Relaxed crystal structures

CrRh5 (Cmmm), relaxed in OFR2:
{"group": "Cmmm", "cell": {"a": 3.752, "b": 11.19, "c": 3.774}, "sites": [["Cr", "2a", 0, 0, 0], ["Rh", "2c", 0.5, 0, 0.5], ["Rh", "4i", 0, 0.3403, 0], ["Rh", "4j", 0, 0.1632, 0.5]]}
